Relaxed structures: Fm-3m Co(110) on Pm-3m FeCo(110)

4 cells of Co(110) on 3 of FeCo(110), with [1-10] along [1-11]; the film is strained by −1.1% and −1.1% in the plane and +1.2% along its normal. The learned potential PET-MAD placed the film on the substrate, for up to three pairs of terminations. DFT then relaxed up to 6 Å on each side of the interface, with the rest of the substrate held and the rest of the film rigid, and the same atoms of each slab alone.

The interface (Co58Fe18), relaxed in r2SCAN+rVV10:
76
Lattice="2.8279 3.9993 0 -5.6559 3.9993 0 0 0 38.4" pbc="T T F"
Fe -2.828 2 7.616
Fe 0 2 7.616
Co -4.242 3.999 7.616
Co -1.414 3.999 7.616
Co 1.414 3.999 7.616
Fe -2.828 5.999 7.616
Fe 0 0 9.616
Co -1.414 2 9.616
Co 1.414 2 9.616
Fe -2.828 3.999 9.616
Fe 0 3.999 9.616
Co -1.414 5.999 9.616
Fe -2.828 2 11.615
Fe 0 2 11.615
Co -4.242 3.999 11.615
Co -1.414 3.999 11.615
Co 1.414 3.999 11.615
Fe -2.828 5.999 11.615
Fe 0 0.001 13.608
Co -1.426 1.999 13.606
Co 1.415 2.001 13.598
Fe -2.817 4.002 13.619
Fe -0.011 3.997 13.618
Co -1.402 6.001 13.607
Fe -0.027 1.993 15.59
Co -4.217 4.009 15.577
Co 1.389 3.992 15.576
Fe -2.801 6.008 15.594
Fe -2.826 2.003 15.669
Co -1.412 4.003 15.652
Co 1.408 1.999 17.45
Fe 2.823 3.997 17.492
Co -1.416 1.93 17.632
Co -1.401 6.085 17.646
Fe 0.004 3.891 17.713
Fe -2.824 4.126 17.706
Co 0.669 0.995 19.525
Co 2.097 2.974 19.526
Co -2.139 2.958 19.585
Co -0.791 4.979 19.597
Co -0.024 2.968 20.706
Co 1.391 4.944 20.672
Co -2.89 4.985 20.717
Co -1.475 7.008 20.682
Co 0.66 0.983 21.995
Co -2.162 2.975 22.01
Co 2.08 2.972 21.993
Co -0.746 4.983 22.014
Co -0.042 2.98 23.212
Co -2.87 4.976 23.212
Co 1.374 4.975 23.207
Co -1.458 6.981 23.207
Co 0.663 0.98 24.467
Co -2.162 2.978 24.47
Co 2.081 2.978 24.467
Co -0.749 4.979 24.471
Co -0.041 2.979 25.715
Co -2.869 4.979 25.715
Co 1.373 4.979 25.715
Co -1.455 6.978 25.715
Co 0.666 0.979 26.968
Co -2.162 2.979 26.968
Co 2.08 2.979 26.968
Co -0.748 4.979 26.968
Co -0.041 2.979 28.221
Co -2.869 4.979 28.221
Co 1.373 4.979 28.221
Co -1.455 6.978 28.221
Co 0.666 0.979 29.474
Co -2.162 2.979 29.474
Co 2.08 2.979 29.474
Co -0.748 4.979 29.474
Co -0.041 2.979 30.728
Co -2.869 4.979 30.728
Co 1.373 4.979 30.728
Co -1.455 6.978 30.728

The strained slab of Fm-3m Co(110) alone (Co40), relaxed in r2SCAN+rVV10:
40
Lattice="2.8279 3.9993 0 -5.6559 3.9993 0 0 0 25.6" pbc="T T F"
Co 0.683 1.004 7.344
Co -2.145 3.004 7.344
Co 2.097 3.004 7.344
Co -0.731 5.004 7.344
Co -0.024 3.004 8.415
Co -2.852 5.003 8.415
Co 1.39 5.003 8.415
Co -1.438 7.003 8.415
Co 0.683 1.004 9.697
Co -2.145 3.004 9.697
Co 2.097 3.004 9.697
Co -0.731 5.003 9.697
Co -0.024 3.004 10.925
Co -2.852 5.003 10.925
Co 1.39 5.004 10.925
Co -1.438 7.003 10.925
Co 0.683 1.004 12.184
Co -2.145 3.004 12.184
Co 2.097 3.004 12.184
Co -0.731 5.004 12.184
Co -0.024 3.004 13.427
Co -2.852 5.004 13.427
Co 1.39 5.004 13.427
Co -1.438 7.003 13.427
Co 0.683 1.004 14.68
Co -2.145 3.004 14.68
Co 2.097 3.004 14.68
Co -0.731 5.004 14.68
Co -0.024 3.004 15.933
Co -2.852 5.004 15.933
Co 1.39 5.004 15.933
Co -1.438 7.003 15.933
Co 0.683 1.004 17.187
Co -2.145 3.004 17.187
Co 2.097 3.004 17.187
Co -0.731 5.004 17.187
Co -0.024 3.004 18.44
Co -2.852 5.004 18.44
Co 1.39 5.004 18.44
Co -1.438 7.003 18.44
